Relaxed structures from a DFT study of thiophene adsorbed on bare Rh(111)

They can include metastable forms and reference structures, such as a clean host or a free molecule. Learned potentials proposed many of the starting structures, and made any amorphous part.

A slab (C4H4Rh64S), relaxed in r2SCAN+rVV10 with the first 32 atoms held:
73
Lattice="10.7142 0 0 -5.3571 9.2788 0 0 0 27" pbc="T T F"
Rh 0 1.546 5
Rh 2.679 1.546 5
Rh 5.357 1.546 5
Rh 8.036 1.546 5
Rh -1.339 3.866 5
Rh 1.339 3.866 5
Rh 4.018 3.866 5
Rh 6.696 3.866 5
Rh -2.679 6.186 5
Rh 0 6.186 5
Rh 2.679 6.186 5
Rh 5.357 6.186 5
Rh -4.018 8.506 5
Rh -1.339 8.506 5
Rh 1.339 8.506 5
Rh 4.018 8.506 5
Rh 1.339 0.773 7.187
Rh 4.018 0.773 7.187
Rh 6.696 0.773 7.187
Rh 9.375 0.773 7.187
Rh 0 3.093 7.187
Rh 2.679 3.093 7.187
Rh 5.357 3.093 7.187
Rh 8.036 3.093 7.187
Rh -1.339 5.413 7.187
Rh 1.339 5.413 7.187
Rh 4.018 5.413 7.187
Rh 6.696 5.413 7.187
Rh -2.679 7.732 7.187
Rh 0 7.732 7.187
Rh 2.679 7.732 7.187
Rh 5.357 7.732 7.187
Rh 2.673 0.005 9.333
Rh 5.352 0 9.331
Rh 8.033 0.004 9.331
Rh -1.325 2.332 9.347
Rh 4.005 2.322 9.333
Rh 6.699 2.322 9.333
Rh -2.66 4.639 9.332
Rh 0 4.637 9.341
Rh 2.668 4.633 9.35
Rh 5.358 4.642 9.33
Rh 1.327 6.948 9.35
Rh -4.008 6.971 9.332
Rh -1.335 6.958 9.349
Rh 4.01 6.964 9.33
Rh 0 0.033 9.364
Rh 1.339 2.331 9.362
Rh 5.359 1.546 11.486
Rh 7.988 1.528 11.481
Rh -1.397 3.853 11.539
Rh 4.076 3.89 11.48
Rh 6.684 3.876 11.478
Rh -2.706 6.203 11.48
Rh 2.713 6.214 11.486
Rh 5.36 6.197 11.482
Rh -4.025 8.492 11.481
Rh -1.343 8.516 11.491
Rh 1.331 8.514 11.488
Rh 4.003 8.495 11.484
Rh 2.699 1.543 11.571
Rh -0.027 6.186 11.588
Rh -0.062 1.507 11.653
Rh 1.432 3.875 11.724
C 1.95 2.497 13.161
C -0.9 3.784 13.541
S 0.429 5.002 13.452
C 0.751 1.798 13.614
C -0.547 2.376 13.697
H 2.697 2.79 13.906
H -1.744 4.124 14.141
H 0.895 0.86 14.15
H 9.4 1.769 14.171

A slab (C4H4Rh64S), relaxed in rev-vdW-DF2 with the first 32 atoms held:
73
Lattice="10.7806 0 0 -5.3903 9.3363 0 0 0 27.1674" pbc="T T F"
Rh 0 1.556 5.031
Rh 2.696 1.556 5.031
Rh 5.39 1.556 5.031
Rh 8.086 1.556 5.031
Rh -1.347 3.89 5.031
Rh 1.347 3.89 5.031
Rh 4.043 3.89 5.031
Rh 6.737 3.89 5.031
Rh -2.696 6.224 5.031
Rh 0 6.224 5.031
Rh 2.696 6.224 5.031
Rh 5.39 6.224 5.031
Rh -4.043 8.559 5.031
Rh -1.347 8.559 5.031
Rh 1.347 8.559 5.031
Rh 4.043 8.559 5.031
Rh 1.347 0.778 7.232
Rh 4.043 0.778 7.232
Rh 6.737 0.778 7.232
Rh 9.433 0.778 7.232
Rh 0 3.112 7.232
Rh 2.696 3.112 7.232
Rh 5.39 3.112 7.232
Rh 8.086 3.112 7.232
Rh -1.347 5.447 7.232
Rh 1.347 5.447 7.232
Rh 4.043 5.447 7.232
Rh 6.738 5.447 7.232
Rh -2.696 7.78 7.232
Rh 0 7.78 7.232
Rh 2.696 7.78 7.232
Rh 5.39 7.78 7.232
Rh 2.693 0.008 9.389
Rh 5.39 0.018 9.407
Rh 8.076 0.02 9.407
Rh 10.771 0.009 9.388
Rh 1.342 2.339 9.393
Rh 4.061 2.329 9.42
Rh 6.732 2.331 9.419
Rh 9.405 2.329 9.422
Rh -0.014 4.667 9.391
Rh 2.7 4.666 9.39
Rh 5.393 4.661 9.402
Rh 8.073 4.662 9.404
Rh -1.354 7.009 9.391
Rh 1.343 7.024 9.4
Rh 4.038 7.01 9.393
Rh 6.732 7.002 9.391
Rh -1.325 3.918 11.546
Rh 1.341 8.536 11.547
Rh -1.379 8.554 11.547
Rh 0.015 1.556 11.559
Rh 2.661 1.558 11.558
Rh 1.339 3.903 11.557
Rh 3.998 3.921 11.55
Rh 6.727 3.933 11.635
Rh -2.696 6.247 11.555
Rh -0.005 6.233 11.557
Rh 2.683 6.233 11.555
Rh 5.373 6.252 11.556
Rh -4.049 8.563 11.556
Rh 4.06 8.553 11.551
Rh 5.342 1.561 11.764
Rh 8.119 1.558 11.765
C 6.001 0.858 13.749
C 7.467 0.868 13.752
C 5.427 2.17 13.767
C 8.022 2.187 13.766
S 6.717 3.437 13.858
H 8.024 0.005 14.124
H 0.064 9.322 14.116
H 4.479 2.43 14.241
H 8.968 2.463 14.234

A slab (C4H4Rh64S), relaxed in vdW-DF2 with the first 32 atoms held:
73
Lattice="11.1738 0 0 -5.5869 9.6768 0 0 0 28.1583" pbc="T T F"
Rh 0 1.612 5.215
Rh 2.794 1.612 5.215
Rh 5.587 1.612 5.215
Rh 8.381 1.612 5.215
Rh -1.396 4.032 5.215
Rh 1.396 4.032 5.215
Rh 4.19 4.032 5.215
Rh 6.983 4.032 5.215
Rh -2.794 6.451 5.215
Rh 0 6.451 5.215
Rh 2.794 6.451 5.215
Rh 5.587 6.451 5.215
Rh -4.19 8.871 5.215
Rh -1.396 8.871 5.215
Rh 1.396 8.871 5.215
Rh 4.19 8.871 5.215
Rh 1.396 0.806 7.495
Rh 4.19 0.806 7.495
Rh 6.983 0.806 7.495
Rh 9.777 0.806 7.495
Rh 0 3.226 7.495
Rh 2.794 3.226 7.495
Rh 5.587 3.226 7.495
Rh 8.381 3.226 7.495
Rh -1.396 5.645 7.495
Rh 1.396 5.645 7.495
Rh 4.19 5.645 7.495
Rh 6.983 5.645 7.495
Rh -2.794 8.064 7.495
Rh 0 8.064 7.495
Rh 2.794 8.064 7.495
Rh 5.587 8.064 7.495
Rh 2.794 0.008 9.725
Rh 11.163 0.009 9.725
Rh 1.392 2.422 9.732
Rh -0.015 4.833 9.724
Rh 2.801 4.832 9.723
Rh 5.596 4.825 9.745
Rh 8.365 4.827 9.747
Rh -1.403 7.264 9.728
Rh 1.392 7.279 9.731
Rh 4.185 7.264 9.73
Rh 6.978 7.255 9.728
Rh 5.588 0.023 9.751
Rh 8.369 0.025 9.75
Rh 4.219 2.408 9.771
Rh 6.977 2.415 9.764
Rh 9.739 2.408 9.774
Rh 1.39 8.827 11.946
Rh 0.017 1.61 11.981
Rh 2.756 1.611 11.98
Rh 1.388 4.042 11.973
Rh -1.365 4.066 11.956
Rh 4.137 4.069 11.961
Rh -2.793 6.478 11.975
Rh -0.004 6.456 11.974
Rh 2.781 6.457 11.972
Rh 5.567 6.481 11.974
Rh -4.197 8.873 11.976
Rh -1.43 8.865 11.965
Rh 4.209 8.863 11.969
Rh 6.974 4.082 12.078
Rh 5.528 1.615 12.241
Rh 8.422 1.611 12.24
C 5.665 2.256 14.312
C 8.273 2.257 14.312
C 6.241 0.953 14.352
C 7.7 0.954 14.354
S 6.969 3.54 14.388
H 5.686 0.083 14.675
H 8.255 0.085 14.678
H 4.714 2.53 14.746
H 9.225 2.533 14.745

A slab (C4H4Rh64S), relaxed in rev-vdW-DF2 with the first 32 atoms held:
73
Lattice="10.7806 0 0 -5.3903 9.3363 0 0 0 27.1674" pbc="T T F"
Rh 0 1.556 5.031
Rh 2.696 1.556 5.031
Rh 5.39 1.556 5.031
Rh 8.086 1.556 5.031
Rh -1.347 3.89 5.031
Rh 1.347 3.89 5.031
Rh 4.043 3.89 5.031
Rh 6.737 3.89 5.031
Rh -2.696 6.224 5.031
Rh 0 6.224 5.031
Rh 2.696 6.224 5.031
Rh 5.39 6.224 5.031
Rh -4.043 8.559 5.031
Rh -1.347 8.559 5.031
Rh 1.347 8.559 5.031
Rh 4.043 8.559 5.031
Rh 1.347 0.778 7.232
Rh 4.043 0.778 7.232
Rh 6.737 0.778 7.232
Rh 9.433 0.778 7.232
Rh 0 3.112 7.232
Rh 2.696 3.112 7.232
Rh 5.39 3.112 7.232
Rh 8.086 3.112 7.232
Rh -1.347 5.447 7.232
Rh 1.347 5.447 7.232
Rh 4.043 5.447 7.232
Rh 6.738 5.447 7.232
Rh -2.696 7.78 7.232
Rh 0 7.78 7.232
Rh 2.696 7.78 7.232
Rh 5.39 7.78 7.232
Rh -0.001 0.032 9.424
Rh 2.689 0.006 9.394
Rh 5.384 0.001 9.392
Rh 8.082 0.004 9.391
Rh -1.335 2.345 9.408
Rh 1.345 2.346 9.421
Rh 4.029 2.336 9.395
Rh 6.739 2.337 9.393
Rh -2.679 4.669 9.393
Rh -0.001 4.667 9.4
Rh 2.684 4.663 9.41
Rh 5.39 4.672 9.389
Rh -4.034 7.014 9.392
Rh -1.344 7.002 9.41
Rh 1.335 6.992 9.411
Rh 4.035 7.008 9.39
Rh 8.039 1.539 11.551
Rh 2.714 1.555 11.638
Rh 5.391 1.556 11.559
Rh -1.402 3.879 11.605
Rh 4.101 3.914 11.55
Rh 6.726 3.9 11.551
Rh -2.722 6.241 11.553
Rh 5.393 6.236 11.554
Rh 2.729 6.252 11.558
Rh -4.049 8.544 11.553
Rh 4.027 8.548 11.557
Rh -1.352 8.569 11.563
Rh 1.339 8.567 11.56
Rh -0.06 1.517 11.717
Rh -0.026 6.224 11.654
Rh 1.44 3.898 11.788
C 1.954 2.518 13.238
S 0.437 5.029 13.534
C -0.9 3.809 13.618
C 0.753 1.816 13.691
C -0.55 2.396 13.772
H 2.708 2.811 13.987
H 0.9 0.875 14.238
H -1.75 4.154 14.222
H 9.459 1.787 14.254

A slab (C4H4Rh64S), relaxed in vdW-DF2 with the first 32 atoms held:
73
Lattice="11.1738 0 0 -5.5869 9.6768 0 0 0 28.1583" pbc="T T F"
Rh 0 1.612 5.215
Rh 2.794 1.612 5.215
Rh 5.587 1.612 5.215
Rh 8.381 1.612 5.215
Rh -1.396 4.032 5.215
Rh 1.396 4.032 5.215
Rh 4.19 4.032 5.215
Rh 6.983 4.032 5.215
Rh -2.794 6.451 5.215
Rh 0 6.451 5.215
Rh 2.794 6.451 5.215
Rh 5.587 6.451 5.215
Rh -4.19 8.871 5.215
Rh -1.396 8.871 5.215
Rh 1.396 8.871 5.215
Rh 4.19 8.871 5.215
Rh 1.396 0.806 7.495
Rh 4.19 0.806 7.495
Rh 6.983 0.806 7.495
Rh 9.777 0.806 7.495
Rh 0 3.226 7.495
Rh 2.794 3.226 7.495
Rh 5.587 3.226 7.495
Rh 8.381 3.226 7.495
Rh -1.396 5.645 7.495
Rh 1.396 5.645 7.495
Rh 4.19 5.645 7.495
Rh 6.983 5.645 7.495
Rh -2.794 8.064 7.495
Rh 0 8.064 7.495
Rh 2.794 8.064 7.495
Rh 5.587 8.064 7.495
Rh 2.789 0.01 9.733
Rh 5.579 -0.001 9.728
Rh 8.375 0.003 9.726
Rh 4.172 2.421 9.732
Rh 6.982 2.422 9.728
Rh -2.767 4.834 9.735
Rh 0.002 4.835 9.745
Rh 5.59 4.843 9.722
Rh -4.177 7.27 9.725
Rh 4.183 7.263 9.722
Rh 0.001 0.041 9.769
Rh -1.379 2.432 9.75
Rh 1.398 2.435 9.767
Rh 2.779 4.829 9.753
Rh 1.381 7.243 9.753
Rh -1.387 7.253 9.753
Rh 5.577 1.611 11.978
Rh 8.311 1.586 11.963
Rh 6.97 4.039 11.968
Rh 4.265 4.064 11.962
Rh -2.822 6.468 11.968
Rh 2.846 6.488 11.969
Rh 5.597 6.464 11.97
Rh -4.194 8.852 11.966
Rh -1.405 8.883 11.985
Rh 1.382 8.876 11.98
Rh 4.172 8.852 11.973
Rh -0.089 1.552 12.132
Rh 2.795 1.611 12.095
Rh -1.472 4.001 12.055
Rh -0.037 6.442 12.092
Rh 1.529 4.057 12.267
C 1.967 2.59 13.71
S 0.441 5.23 14.041
C -0.89 3.972 14.128
C 0.736 1.953 14.199
C -0.532 2.576 14.346
H 2.731 2.835 14.452
H 0.855 1.007 14.725
H -1.744 4.321 14.706
H 9.872 1.981 14.825
